Relaxed structures from a DFT study of an adlayer of CH3 on Al/Rh-terminated RhAl(110)

They can include metastable forms and reference structures, such as a clean host or a free molecule. Learned potentials proposed many of the starting structures, and made any amorphous part.

A slab (Al32C5H15Rh32), relaxed in rev-vdW-DF2 with the first 32 atoms held:
84
Lattice="10.3569 0 0 -3.4523 9.7646 0 0 0 22.5" pbc="T T F"
Rh 0.863 1.221 6
Al 3.452 1.221 6
Rh 6.042 1.221 6
Al 8.631 1.221 6
Al 0 3.662 6
Rh 2.589 3.662 6
Al 5.178 3.662 6
Rh 7.768 3.662 6
Rh -0.863 6.103 6
Al 1.726 6.103 6
Rh 4.315 6.103 6
Al 6.905 6.103 6
Al -1.726 8.544 6
Rh 0.863 8.544 6
Al 3.452 8.544 6
Rh 6.042 8.544 6
Al 0 0 8.114
Rh 2.589 0 8.114
Al 5.178 0 8.114
Rh 7.768 0 8.114
Rh -0.863 2.441 8.114
Al 1.726 2.441 8.114
Rh 4.315 2.441 8.114
Al 6.905 2.441 8.114
Al -1.726 4.882 8.114
Rh 0.863 4.882 8.114
Al 3.452 4.882 8.114
Rh 6.042 4.882 8.114
Rh -2.589 7.324 8.114
Al 0 7.324 8.114
Rh 2.589 7.324 8.114
Al 5.179 7.324 8.114
Rh 0.862 1.219 10.199
Rh 6.057 1.204 10.189
Al -0.003 3.667 10.224
Rh 2.583 3.662 10.19
Rh 7.749 3.685 10.187
Rh -0.857 6.103 10.211
Rh 4.314 6.103 10.184
Al -1.724 8.543 10.229
Rh 0.879 8.529 10.194
Rh 6.031 8.554 10.192
Al 3.446 1.202 10.262
Al 8.633 1.24 10.265
Al 5.168 3.658 10.251
Al 1.728 6.09 10.277
Al 6.901 6.117 10.273
Al 3.458 8.552 10.291
Rh 4.308 2.418 12.252
Rh -0.821 2.506 12.254
Al 6.89 2.481 12.348
Rh 0.86 4.805 12.284
Al 5.173 7.317 12.344
Rh -2.606 7.4 12.262
Rh -0.953 9.72 12.302
Al 10.267 0.035 12.414
Rh 7.766 0.111 12.359
Al 1.761 2.386 12.395
Al 3.44 4.887 12.379
Rh 5.998 4.872 12.36
Al 8.574 4.916 12.377
Al 0.039 7.322 12.377
Rh 2.586 7.312 12.371
Al 1.705 9.759 12.375
C -0.676 4.224 14.127
C -1.051 8.085 14.122
C 5.217 9.741 14.379
H -0.764 3.198 14.535
H 0.298 4.621 14.485
C 6.108 4.681 14.534
C 2.565 7.246 14.546
H -2.017 7.645 14.456
H -1.451 4.822 14.645
H -0.255 7.508 14.632
H -1.002 9.102 14.561
H 6.296 9.6 14.611
H 4.707 8.881 14.836
H 8.378 0.897 14.901
H 6.736 3.85 14.887
H 6.517 5.62 14.931
H 1.793 6.562 14.925
H 3.534 6.893 14.929
H 5.104 4.528 14.952
H 2.382 8.251 14.95

A slab (Al32C6H18Rh32), relaxed in rev-vdW-DF2 with the first 32 atoms held:
88
Lattice="10.3569 0 0 -3.4523 9.7646 0 0 0 22.5" pbc="T T F"
Rh 0.863 1.221 6
Al 3.452 1.221 6
Rh 6.042 1.221 6
Al 8.631 1.221 6
Al 0 3.662 6
Rh 2.589 3.662 6
Al 5.178 3.662 6
Rh 7.768 3.662 6
Rh -0.863 6.103 6
Al 1.726 6.103 6
Rh 4.315 6.103 6
Al 6.905 6.103 6
Al -1.726 8.544 6
Rh 0.863 8.544 6
Al 3.452 8.544 6
Rh 6.042 8.544 6
Al 0 0 8.114
Rh 2.589 0 8.114
Al 5.178 0 8.114
Rh 7.768 0 8.114
Rh -0.863 2.441 8.114
Al 1.726 2.441 8.114
Rh 4.315 2.441 8.114
Al 6.905 2.441 8.114
Al -1.726 4.882 8.114
Rh 0.863 4.882 8.114
Al 3.452 4.882 8.114
Rh 6.042 4.882 8.114
Rh -2.589 7.324 8.114
Al 0 7.324 8.114
Rh 2.589 7.324 8.114
Al 5.179 7.324 8.114
Rh 0.836 1.232 10.192
Rh 6.019 1.234 10.191
Rh 2.59 3.661 10.179
Rh 7.767 3.662 10.189
Rh -0.84 6.089 10.192
Rh 4.342 6.092 10.192
Al -1.73 8.543 10.226
Rh 0.863 8.544 10.189
Al 3.457 8.545 10.226
Rh 6.042 8.544 10.211
Al 3.433 1.212 10.272
Al 8.608 1.214 10.277
Al -0.004 3.663 10.289
Al 5.183 3.661 10.289
Al 1.745 6.112 10.272
Al 6.928 6.11 10.277
Al 1.708 2.448 12.338
Al 3.469 4.876 12.338
Rh -2.503 7.351 12.274
Rh 2.61 7.389 12.268
Rh -0.884 9.698 12.268
Rh 4.229 9.737 12.274
Al 5.12 0.031 12.374
Al 10.323 0.026 12.383
Rh 4.26 2.421 12.384
Al 6.888 2.439 12.373
Rh 9.458 2.417 12.379
Al -1.71 4.885 12.373
Rh 0.917 4.903 12.385
Rh 6.077 4.907 12.379
Al 0.058 7.292 12.375
Al 5.213 7.298 12.383
C 4.2 8.112 14.132
C -2.467 8.983 14.132
C 9.392 2.285 14.548
C 6.131 5.044 14.548
H 3.263 7.677 14.532
H -2.512 7.938 14.502
H 4.239 9.159 14.5
H -1.527 9.414 14.529
C 4.085 2.373 14.551
C 1.113 4.932 14.55
H 5.023 7.58 14.647
H -3.285 9.522 14.648
H 8.814 1.421 14.901
H 3.382 1.608 14.905
H 3.765 3.351 14.934
H 1.569 4.005 14.923
H 5.118 5.199 14.945
H 1.708 5.782 14.907
H 6.777 5.859 14.902
H 0.055 2.22 14.95
H 5.078 2.152 14.966
H 8.928 3.195 14.955
H 6.511 4.098 14.959
H 0.102 5.009 14.97

A slab (Al32C6H18Rh32), relaxed in rev-vdW-DF2 with the first 32 atoms held:
88
Lattice="10.3569 0 0 -3.4523 9.7646 0 0 0 22.5" pbc="T T F"
Rh 0.863 1.221 6
Al 3.452 1.221 6
Rh 6.042 1.221 6
Al 8.631 1.221 6
Al 0 3.662 6
Rh 2.589 3.662 6
Al 5.178 3.662 6
Rh 7.768 3.662 6
Rh -0.863 6.103 6
Al 1.726 6.103 6
Rh 4.315 6.103 6
Al 6.905 6.103 6
Al -1.726 8.544 6
Rh 0.863 8.544 6
Al 3.452 8.544 6
Rh 6.042 8.544 6
Al 0 0 8.114
Rh 2.589 0 8.114
Al 5.178 0 8.114
Rh 7.768 0 8.114
Rh -0.863 2.441 8.114
Al 1.726 2.441 8.114
Rh 4.315 2.441 8.114
Al 6.905 2.441 8.114
Al -1.726 4.882 8.114
Rh 0.863 4.882 8.114
Al 3.452 4.882 8.114
Rh 6.042 4.882 8.114
Rh -2.589 7.324 8.114
Al 0 7.324 8.114
Rh 2.589 7.324 8.114
Al 5.179 7.324 8.114
Rh 0.869 1.216 10.182
Al 3.46 1.221 10.223
Rh 6.044 1.221 10.213
Al 8.625 1.217 10.222
Rh 2.571 3.677 10.2
Rh 7.749 3.677 10.202
Rh -0.878 6.109 10.18
Rh 4.317 6.102 10.192
Rh 0.895 8.532 10.187
Rh 6.056 8.532 10.189
Al -0.017 3.652 10.262
Al 5.163 3.657 10.28
Al 1.726 6.092 10.284
Al 6.902 6.102 10.292
Al 3.473 8.546 10.279
Al -1.71 8.552 10.263
Rh 7.856 0.016 12.277
Rh 2.624 0.055 12.258
Rh 4.243 2.408 12.274
Rh 9.492 2.351 12.253
Rh 0.811 4.804 12.345
Al 0.026 7.314 12.311
Al 1.685 2.441 12.368
Al 6.889 2.464 12.382
Rh 6.029 4.849 12.385
Al -1.712 4.9 12.396
Al 3.446 4.876 12.387
Rh 2.607 7.316 12.376
Al 5.197 7.317 12.374
Rh -2.519 7.353 12.371
Al -3.389 9.727 12.364
Al 1.77 9.73 12.381
C 4.214 0.776 14.131
C 7.887 1.647 14.133
C -0.108 4.909 14.357
H 3.279 0.338 14.531
H 7.845 0.599 14.499
H 4.249 1.825 14.494
H 8.825 2.079 14.533
C 2.544 7.4 14.549
C -2.481 7.599 14.536
H 7.064 2.178 14.65
C 5.885 4.743 14.554
H -1.194 4.931 14.592
H 5.039 0.252 14.651
H 0.303 5.814 14.824
H 5.216 3.941 14.894
H 0.279 4.02 14.872
H 1.55 7.694 14.917
H -1.521 7.987 14.9
H 3.281 8.117 14.935
H 7.086 8.276 14.895
H 6.882 4.564 14.982
H 5.511 5.696 14.954
H 2.773 6.407 14.96
H 7.699 6.609 14.972

A slab (Al32C6H18Rh32), relaxed in rev-vdW-DF2 with the first 32 atoms held:
88
Lattice="10.3569 0 0 -3.4523 9.7646 0 0 0 22.5" pbc="T T F"
Rh 0.863 1.221 6
Al 3.452 1.221 6
Rh 6.042 1.221 6
Al 8.631 1.221 6
Al 0 3.662 6
Rh 2.589 3.662 6
Al 5.178 3.662 6
Rh 7.768 3.662 6
Rh -0.863 6.103 6
Al 1.726 6.103 6
Rh 4.315 6.103 6
Al 6.905 6.103 6
Al -1.726 8.544 6
Rh 0.863 8.544 6
Al 3.452 8.544 6
Rh 6.042 8.544 6
Al 0 0 8.114
Rh 2.589 0 8.114
Al 5.178 0 8.114
Rh 7.768 0 8.114
Rh -0.863 2.441 8.114
Al 1.726 2.441 8.114
Rh 4.315 2.441 8.114
Al 6.905 2.441 8.114
Al -1.726 4.882 8.114
Rh 0.863 4.882 8.114
Al 3.452 4.882 8.114
Rh 6.042 4.882 8.114
Rh -2.589 7.324 8.114
Al 0 7.324 8.114
Rh 2.589 7.324 8.114
Al 5.179 7.324 8.114
Rh 0.863 1.223 10.213
Rh 6.04 1.222 10.192
Rh 2.609 3.649 10.202
Al -0.002 3.655 10.222
Rh 7.753 3.671 10.189
Rh -0.87 6.106 10.182
Rh 4.326 6.091 10.181
Rh 0.883 8.531 10.2
Al -1.729 8.552 10.223
Rh 6.019 8.569 10.188
Al 3.453 1.205 10.28
Al 8.626 1.24 10.279
Al 5.179 3.659 10.292
Al 1.723 6.084 10.262
Al 6.906 6.121 10.263
Al 3.442 8.54 10.285
Rh -0.878 2.53 12.276
Rh 0.778 4.85 12.254
Rh 2.532 7.25 12.347
Al 5.16 7.343 12.317
Rh -2.551 7.373 12.258
Rh -0.871 9.684 12.275
Rh 7.753 0.015 12.376
Al 10.31 0.03 12.381
Al 1.753 2.434 12.382
Rh 4.289 2.42 12.385
Al 6.892 2.454 12.37
Al 3.461 4.901 12.393
Al 8.571 4.928 12.364
Rh 6.041 4.955 12.372
Al 0.013 7.284 12.368
Al 1.721 9.757 12.387
C 0.647 3.101 14.133
C -2.394 9.128 14.133
C 2.935 6.431 14.362
H -0.327 2.71 14.497
H 0.739 4.128 14.533
C 6.293 5.011 14.535
H -2.496 8.101 14.535
H -1.417 9.51 14.496
C 4.403 9.743 14.549
C 4.243 2.256 14.555
H 1.423 2.502 14.65
H 3.268 5.396 14.597
H -3.163 9.733 14.651
H 3.685 7.088 14.823
H 8.276 0.916 14.937
H 3.714 1.356 14.897
H 7.06 4.304 14.885
H 6.565 6.011 14.898
H 1.975 6.545 14.88
H 5.02 8.91 14.916
H 5.266 2.227 14.953
H 3.74 3.136 14.981
H 5.335 4.717 14.98
H 3.392 9.617 14.959

A slab (Al32C6H18Rh32), relaxed in rev-vdW-DF2 with the first 32 atoms held:
88
Lattice="10.3569 0 0 -3.4523 9.7646 0 0 0 22.5" pbc="T T F"
Rh 0.863 1.221 6
Al 3.452 1.221 6
Rh 6.042 1.221 6
Al 8.631 1.221 6
Al 0 3.662 6
Rh 2.589 3.662 6
Al 5.178 3.662 6
Rh 7.768 3.662 6
Rh -0.863 6.103 6
Al 1.726 6.103 6
Rh 4.315 6.103 6
Al 6.905 6.103 6
Al -1.726 8.544 6
Rh 0.863 8.544 6
Al 3.452 8.544 6
Rh 6.042 8.544 6
Al 0 0 8.114
Rh 2.589 0 8.114
Al 5.178 0 8.114
Rh 7.768 0 8.114
Rh -0.863 2.441 8.114
Al 1.726 2.441 8.114
Rh 4.315 2.441 8.114
Al 6.905 2.441 8.114
Al -1.726 4.882 8.114
Rh 0.863 4.882 8.114
Al 3.452 4.882 8.114
Rh 6.042 4.882 8.114
Rh -2.589 7.324 8.114
Al 0 7.324 8.114
Rh 2.589 7.324 8.114
Al 5.179 7.324 8.114
Rh 0.836 1.232 10.192
Rh 6.018 1.234 10.192
Rh 2.589 3.662 10.179
Rh 7.768 3.661 10.189
Rh -0.841 6.09 10.191
Rh 4.343 6.091 10.192
Al -1.73 8.543 10.226
Rh 0.863 8.544 10.189
Al 3.457 8.546 10.226
Rh 6.041 8.544 10.211
Al 3.433 1.212 10.272
Al 8.608 1.214 10.277
Al -0.004 3.663 10.289
Al 5.183 3.661 10.289
Al 1.745 6.112 10.272
Al 6.928 6.11 10.277
Al 1.709 2.448 12.338
Al 3.471 4.875 12.338
Rh -2.502 7.351 12.274
Rh 2.61 7.391 12.268
Rh -0.884 9.699 12.268
Rh 4.23 9.737 12.274
Al 5.121 0.032 12.375
Al 10.323 0.025 12.383
Rh 4.262 2.42 12.385
Al 6.888 2.439 12.373
Rh 9.458 2.417 12.379
Al -1.709 4.884 12.373
Rh 0.919 4.902 12.384
Rh 6.077 4.907 12.379
Al 0.058 7.292 12.374
Al 5.212 7.297 12.383
C 4.193 8.103 14.132
C -2.474 8.974 14.132
C 9.405 2.278 14.548
C 4.058 2.397 14.55
C 6.147 5.037 14.548
H 3.253 7.673 14.529
H -2.513 7.928 14.5
H 4.238 9.149 14.502
H -1.538 9.41 14.532
C 1.093 4.95 14.551
H 5.011 7.564 14.648
H -3.298 9.506 14.647
H 3.474 1.539 14.907
H 8.747 1.474 14.902
H 0.059 2.106 14.944
H 3.587 3.319 14.919
H 1.386 3.964 14.934
H 1.816 5.696 14.905
H 6.717 5.907 14.901
H 5.069 2.336 14.972
H 9.042 3.23 14.959
H 6.621 4.132 14.954
H 5.126 5.091 14.951
H 0.107 5.199 14.965

A slab (Al32C9H27Rh32), relaxed in rev-vdW-DF2 with the first 32 atoms held:
100
Lattice="10.3569 0 0 -3.4523 9.7646 0 0 0 22.5" pbc="T T F"
Rh 0.863 1.221 6
Al 3.452 1.221 6
Rh 6.042 1.221 6
Al 8.631 1.221 6
Al 0 3.662 6
Rh 2.589 3.662 6
Al 5.178 3.662 6
Rh 7.768 3.662 6
Rh -0.863 6.103 6
Al 1.726 6.103 6
Rh 4.315 6.103 6
Al 6.905 6.103 6
Al -1.726 8.544 6
Rh 0.863 8.544 6
Al 3.452 8.544 6
Rh 6.042 8.544 6
Al 0 0 8.114
Rh 2.589 0 8.114
Al 5.178 0 8.114
Rh 7.768 0 8.114
Rh -0.863 2.441 8.114
Al 1.726 2.441 8.114
Rh 4.315 2.441 8.114
Al 6.905 2.441 8.114
Al -1.726 4.882 8.114
Rh 0.863 4.882 8.114
Al 3.452 4.882 8.114
Rh 6.042 4.882 8.114
Rh -2.589 7.324 8.114
Al 0 7.324 8.114
Rh 2.589 7.324 8.114
Al 5.179 7.324 8.114
Rh 0.894 1.203 10.166
Rh 6.013 1.237 10.225
Al 8.634 1.227 10.234
Rh 7.793 3.616 10.206
Al 0.016 3.67 10.237
Rh 2.569 3.681 10.204
Rh -0.885 6.118 10.171
Rh 4.321 6.098 10.227
Al 6.908 6.087 10.238
Al -1.727 8.532 10.235
Rh 0.903 8.525 10.219
Rh 6.025 8.55 10.166
Al 3.45 1.224 10.27
Al 5.179 3.65 10.28
Al 1.744 6.117 10.283
Al 3.464 8.553 10.286
Rh 7.9 0.025 12.259
Rh -0.761 2.485 12.284
Al -1.722 4.876 12.317
Rh 0.839 4.931 12.31
Rh 6.1 4.854 12.328
Al -0.034 7.304 12.324
Al 5.25 7.333 12.335
Rh 7.761 7.289 12.284
Al -3.403 9.735 12.279
Rh -0.891 9.707 12.331
Al 1.731 2.426 12.386
Rh 4.261 2.445 12.373
Al 3.478 4.886 12.382
Al 1.69 9.748 12.354
Al 6.86 2.416 12.502
Rh 2.653 7.329 12.476
C 7.495 1.39 14.244
C 2.152 8.635 14.245
C 0.165 2.295 14.276
C 0.117 5.475 14.325
C 3.285 6.149 14.291
C 6.919 7.728 14.286
H 8.013 0.412 14.382
H 3.602 5.09 14.424
H 1.792 9.683 14.371
C 4.078 2.551 14.531
C 6.539 4.639 14.454
C -0.907 9.503 14.486
H 1.222 2.447 14.573
H -0.88 5.122 14.642
H 5.924 7.355 14.589
H 6.95 8.778 14.614
H -0.11 1.312 14.685
H 8.143 2.119 14.737
H 0.162 6.527 14.659
H 6.554 1.322 14.806
H -0.384 3.077 14.811
H 6.474 3.62 14.847
H 7.499 5.06 14.779
H 4.094 6.719 14.768
H 1.4 8.059 14.796
H -0.957 8.463 14.83
H 3.103 8.624 14.785
H 3.424 0.214 14.921
H 1.663 0.253 14.884
H 3.064 2.372 14.909
H 4.422 3.514 14.92
H 0.858 4.911 14.911
H 5.749 5.235 14.929
H 2.383 6.239 14.899
H 7.643 7.167 14.892
H 4.716 1.78 14.985

A slab (Al32C9H27Rh32), relaxed in rev-vdW-DF2 with the first 32 atoms held:
100
Lattice="10.3569 0 0 -3.4523 9.7646 0 0 0 22.5" pbc="T T F"
Rh 0.863 1.221 6
Al 3.452 1.221 6
Rh 6.042 1.221 6
Al 8.631 1.221 6
Al 0 3.662 6
Rh 2.589 3.662 6
Al 5.178 3.662 6
Rh 7.768 3.662 6
Rh -0.863 6.103 6
Al 1.726 6.103 6
Rh 4.315 6.103 6
Al 6.905 6.103 6
Al -1.726 8.544 6
Rh 0.863 8.544 6
Al 3.452 8.544 6
Rh 6.042 8.544 6
Al 0 0 8.114
Rh 2.589 0 8.114
Al 5.178 0 8.114
Rh 7.768 0 8.114
Rh -0.863 2.441 8.114
Al 1.726 2.441 8.114
Rh 4.315 2.441 8.114
Al 6.905 2.441 8.114
Al -1.726 4.882 8.114
Rh 0.863 4.882 8.114
Al 3.452 4.882 8.114
Rh 6.042 4.882 8.114
Rh -2.589 7.324 8.114
Al 0 7.324 8.114
Rh 2.589 7.324 8.114
Al 5.179 7.324 8.114
Rh 0.823 1.241 10.183
Al 3.451 1.19 10.236
Rh 6.075 1.195 10.176
Rh 2.624 3.639 10.177
Al 5.168 3.64 10.247
Al 0 3.695 10.236
Rh 7.735 3.693 10.179
Rh -0.86 6.104 10.222
Rh 4.324 6.095 10.182
Rh 0.856 8.543 10.228
Rh 6.047 8.535 10.194
Al 8.644 1.247 10.251
Al 1.724 6.133 10.272
Al 6.897 6.098 10.276
Al -1.72 8.519 10.284
Al 3.47 8.555 10.257
Rh 7.855 0.116 12.347
Al 1.721 2.435 12.292
Rh 4.269 2.356 12.278
Al 6.893 2.45 12.284
Rh -0.823 2.557 12.282
Rh 5.954 4.808 12.349
Rh 0.912 4.929 12.274
Rh 2.639 7.43 12.296
Rh -0.908 9.739 12.283
Al 0.026 0.012 12.379
Al 5.17 0.016 12.404
Al -1.723 4.911 12.41
Al 3.413 4.861 12.361
Al 5.145 7.309 12.398
Rh 7.71 7.28 12.371
Al 0.01 7.342 13.06
C 1.595 0.547 14.231
C 1.863 4.464 14.241
C 4.774 1.515 14.286
C 9.056 3.486 14.266
C 3.569 7.289 14.277
C 8.261 0.301 14.475
H 2.939 4.521 14.503
H -1.411 4.558 14.544
C 5.699 4.648 14.49
H 4.652 7.309 14.517
C 7.513 7.265 14.521
H 0.6 0.204 14.575
H 4.881 0.443 14.565
H 1.648 1.601 14.552
H 1.57 3.472 14.616
H 5.653 2.018 14.709
H 8.186 2.984 14.706
H 8.9 1.137 14.765
H 3.875 1.846 14.822
H -0.396 3.175 14.802
H 4.869 4.006 14.803
H 3.203 6.377 14.755
H 3.167 8.165 14.791
H -1.124 9.757 14.829
H 7.276 0.442 14.942
H 6.621 4.22 14.904
H 1.358 5.219 14.853
H 5.564 5.636 14.938
H 7.703 6.271 14.939
H 6.514 7.571 14.863
H -2.121 7.967 14.937
H 5.252 9.153 14.89
C 0.24 7.364 15.072
H 1.295 7.242 15.346
H -0.096 8.306 15.535
H -0.33 6.556 15.562

A slab (Al32C9H27Rh32), relaxed in rev-vdW-DF2 with the first 32 atoms held:
100
Lattice="10.3569 0 0 -3.4523 9.7646 0 0 0 22.5" pbc="T T F"
Rh 0.863 1.221 6
Al 3.452 1.221 6
Rh 6.042 1.221 6
Al 8.631 1.221 6
Al 0 3.662 6
Rh 2.589 3.662 6
Al 5.178 3.662 6
Rh 7.768 3.662 6
Rh -0.863 6.103 6
Al 1.726 6.103 6
Rh 4.315 6.103 6
Al 6.905 6.103 6
Al -1.726 8.544 6
Rh 0.863 8.544 6
Al 3.452 8.544 6
Rh 6.042 8.544 6
Al 0 0 8.114
Rh 2.589 0 8.114
Al 5.178 0 8.114
Rh 7.768 0 8.114
Rh -0.863 2.441 8.114
Al 1.726 2.441 8.114
Rh 4.315 2.441 8.114
Al 6.905 2.441 8.114
Al -1.726 4.882 8.114
Rh 0.863 4.882 8.114
Al 3.452 4.882 8.114
Rh 6.042 4.882 8.114
Rh -2.589 7.324 8.114
Al 0 7.324 8.114
Rh 2.589 7.324 8.114
Al 5.179 7.324 8.114
Rh 0.823 1.24 10.184
Al 3.451 1.19 10.236
Rh 6.075 1.194 10.176
Rh 2.624 3.639 10.176
Al 5.168 3.639 10.246
Al 0 3.694 10.236
Rh 7.734 3.692 10.179
Rh -0.86 6.103 10.222
Rh 4.324 6.095 10.182
Rh 0.856 8.543 10.228
Rh 6.047 8.534 10.194
Al 8.644 1.247 10.251
Al 1.723 6.133 10.272
Al 6.896 6.097 10.276
Al -1.72 8.519 10.284
Al 3.47 8.555 10.257
Rh 7.854 0.115 12.348
Al 1.722 2.436 12.29
Rh 4.268 2.356 12.279
Al 6.893 2.449 12.284
Rh -0.822 2.556 12.283
Rh 5.953 4.808 12.349
Rh 0.911 4.928 12.273
Rh 2.637 7.429 12.296
Rh -0.909 9.738 12.284
Al 0.025 0.012 12.381
Al 5.17 0.016 12.403
Al -1.724 4.91 12.41
Al 3.412 4.862 12.359
Al 5.145 7.309 12.397
Rh 7.71 7.279 12.371
Al 0.007 7.338 13.061
C 1.591 0.539 14.232
C 1.86 4.458 14.239
C 4.772 1.51 14.285
C 9.054 3.483 14.266
C 3.565 7.285 14.277
C 8.255 0.299 14.475
H 2.936 4.519 14.502
H -1.412 4.556 14.543
C 5.694 4.647 14.489
H 4.648 7.309 14.516
C 7.511 7.262 14.521
H 0.593 0.2 14.574
H 4.884 0.438 14.565
H 1.647 1.591 14.555
H 1.571 3.463 14.612
H 5.649 2.017 14.71
H 8.183 2.982 14.706
H 8.894 1.135 14.766
H 3.871 1.835 14.821
H -0.398 3.171 14.802
H 4.864 4.005 14.803
H 3.202 6.371 14.754
H 3.16 8.158 14.794
H -1.133 9.743 14.829
H 7.269 0.44 14.941
H 6.616 4.219 14.904
H 1.351 5.209 14.853
H 5.56 5.635 14.937
H 7.699 6.268 14.939
H 6.511 7.568 14.861
H -2.124 7.963 14.939
H 5.245 9.15 14.89
C 0.24 7.358 15.072
H 1.294 7.225 15.342
H -0.082 8.306 15.534
H -0.337 6.558 15.566

A slab (Al32C9H27Rh32), relaxed in rev-vdW-DF2 with the first 32 atoms held:
100
Lattice="10.3569 0 0 -3.4523 9.7646 0 0 0 22.5" pbc="T T F"
Rh 0.863 1.221 6
Al 3.452 1.221 6
Rh 6.042 1.221 6
Al 8.631 1.221 6
Al 0 3.662 6
Rh 2.589 3.662 6
Al 5.178 3.662 6
Rh 7.768 3.662 6
Rh -0.863 6.103 6
Al 1.726 6.103 6
Rh 4.315 6.103 6
Al 6.905 6.103 6
Al -1.726 8.544 6
Rh 0.863 8.544 6
Al 3.452 8.544 6
Rh 6.042 8.544 6
Al 0 0 8.114
Rh 2.589 0 8.114
Al 5.178 0 8.114
Rh 7.768 0 8.114
Rh -0.863 2.441 8.114
Al 1.726 2.441 8.114
Rh 4.315 2.441 8.114
Al 6.905 2.441 8.114
Al -1.726 4.882 8.114
Rh 0.863 4.882 8.114
Al 3.452 4.882 8.114
Rh 6.042 4.882 8.114
Rh -2.589 7.324 8.114
Al 0 7.324 8.114
Rh 2.589 7.324 8.114
Al 5.179 7.324 8.114
Rh 0.874 1.215 10.182
Al 3.47 1.238 10.247
Rh 6.078 1.197 10.176
Rh 2.623 3.637 10.177
Al 5.208 3.673 10.236
Rh 7.767 3.669 10.228
Rh -0.862 6.1 10.222
Al 1.696 6.092 10.236
Rh 4.284 6.134 10.183
Rh 6.052 8.542 10.194
Rh 0.823 8.565 10.179
Al 8.627 1.2 10.257
Al -0.028 3.654 10.271
Al 6.931 6.106 10.284
Al 3.432 8.523 10.251
Al -1.723 8.554 10.275
Al 5.167 0.008 12.284
Rh 2.632 0.109 12.349
Rh 9.412 2.36 12.296
Rh 4.382 2.515 12.278
Rh 0.837 4.822 12.272
Al 3.456 4.888 12.29
Rh 6.053 4.936 12.284
Rh 2.495 7.246 12.282
Rh 4.236 9.645 12.348
Al 0.003 0.036 12.397
Al 6.888 2.445 12.404
Al 1.733 2.486 12.359
Al -0.025 7.312 12.41
Al 5.176 7.295 12.382
Rh -2.565 7.395 12.37
Al 8.621 4.869 13.059
C 1.605 4.08 14.235
C 5.209 5.649 14.234
C -0.505 1.535 14.28
C 5.349 2.323 14.284
C 1.459 7.385 14.265
C 2.7 0.409 14.489
H -0.162 0.508 14.519
H 1.891 3.042 14.502
H 0.409 7.135 14.542
C -2.611 7.59 14.52
C 4.195 9.203 14.475
H 6.397 2.575 14.563
H 2.456 4.672 14.605
H 4.236 5.244 14.558
H 5.196 6.702 14.575
H 5.163 1.328 14.71
H 1.645 8.371 14.707
H 3.033 1.404 14.801
H 8.892 1.622 14.794
H 0.232 2.186 14.757
H 4.742 3.065 14.821
H 0.732 4.325 14.85
H 5.982 5.151 14.831
H 2.05 6.632 14.801
H 3.622 8.32 14.764
H 1.722 0.211 14.937
H 7.183 0.32 14.941
H 7.333 6.673 14.939
H -1.611 7.751 14.936
H 7.118 8.426 14.862
H 5.204 9.093 14.891
H -0.044 9.444 14.904
C 8.686 4.648 15.07
H -1.191 3.7 15.343
H 7.687 4.637 15.537
H -1.108 5.461 15.559

A slab (Al32C10H30Rh32), relaxed in rev-vdW-DF2 with the first 32 atoms held:
104
Lattice="10.3569 0 0 -3.4523 9.7646 0 0 0 22.5" pbc="T T F"
Rh 0.863 1.221 6
Al 3.452 1.221 6
Rh 6.042 1.221 6
Al 8.631 1.221 6
Al 0 3.662 6
Rh 2.589 3.662 6
Al 5.178 3.662 6
Rh 7.768 3.662 6
Rh -0.863 6.103 6
Al 1.726 6.103 6
Rh 4.315 6.103 6
Al 6.905 6.103 6
Al -1.726 8.544 6
Rh 0.863 8.544 6
Al 3.452 8.544 6
Rh 6.042 8.544 6
Al 0 0 8.114
Rh 2.589 0 8.114
Al 5.178 0 8.114
Rh 7.768 0 8.114
Rh -0.863 2.441 8.114
Al 1.726 2.441 8.114
Rh 4.315 2.441 8.114
Al 6.905 2.441 8.114
Al -1.726 4.882 8.114
Rh 0.863 4.882 8.114
Al 3.452 4.882 8.114
Rh 6.042 4.882 8.114
Rh -2.589 7.324 8.114
Al 0 7.324 8.114
Rh 2.589 7.324 8.114
Al 5.179 7.324 8.114
Rh 6.049 1.209 10.148
Rh 4.306 6.115 10.148
Rh 0.847 1.234 10.234
Al 3.458 1.207 10.249
Rh 2.577 3.663 10.221
Al 5.178 3.662 10.217
Rh 7.78 3.66 10.22
Rh -0.846 6.09 10.233
Al 6.899 6.117 10.248
Rh 0.872 8.522 10.193
Al 3.452 8.544 10.228
Rh 6.033 8.567 10.193
Al 8.639 1.234 10.275
Al 0 3.661 10.319
Al 1.717 6.089 10.276
Al -1.726 8.544 10.284
Al 1.777 2.442 12.348
Rh 4.371 2.441 12.284
Al 6.863 2.422 12.292
Al 3.496 4.9 12.293
Rh 5.989 4.882 12.279
Al 8.583 4.881 12.346
Rh 2.646 7.32 12.322
Al 5.181 7.333 12.326
Al 1.725 9.754 12.327
Rh 4.258 9.763 12.319
Al 0.033 0.011 12.381
Rh 2.644 0.004 12.354
Al -0.031 7.311 12.381
Rh 7.714 7.318 12.352
Rh 9.45 2.434 12.468
Rh 0.904 4.886 12.469
C -0.231 1.194 14.249
C 8.611 3.54 14.236
C 1.728 3.775 14.238
C 0.214 6.118 14.248
H 2.139 2.746 14.34
H 8.201 4.57 14.337
H -0.013 0.106 14.386
C 7.283 0.194 14.424
C 4.891 2.201 14.375
C 5.441 5.148 14.361
C 3.038 7.138 14.434
H 0.002 7.207 14.384
C 2.726 0.057 14.516
C 7.624 7.265 14.514
H 4.909 1.173 14.738
H 0.626 1.678 14.722
H 5.811 2.689 14.712
H 7.802 2.938 14.672
H 2.533 4.38 14.678
H 4.518 4.665 14.698
H -0.649 5.64 14.714
H 5.424 6.178 14.72
H 7.339 1.219 14.8
H 2.982 6.113 14.811
H 3.984 7.556 14.785
H 2.88 9.545 14.771
H 2.85 1.073 14.898
H 9.245 1.337 14.868
H 4.064 2.719 14.876
H -0.893 3.501 14.921
H 0.87 3.81 14.917
H 6.264 4.63 14.87
H 1.089 5.97 14.875
H 7.494 6.249 14.895
H -1.819 7.672 14.944
H 2.23 7.722 14.892
H 6.777 7.855 14.902
H 0.123 9.235 14.905
H -1.639 9.41 14.943
H 4.633 9.372 14.89
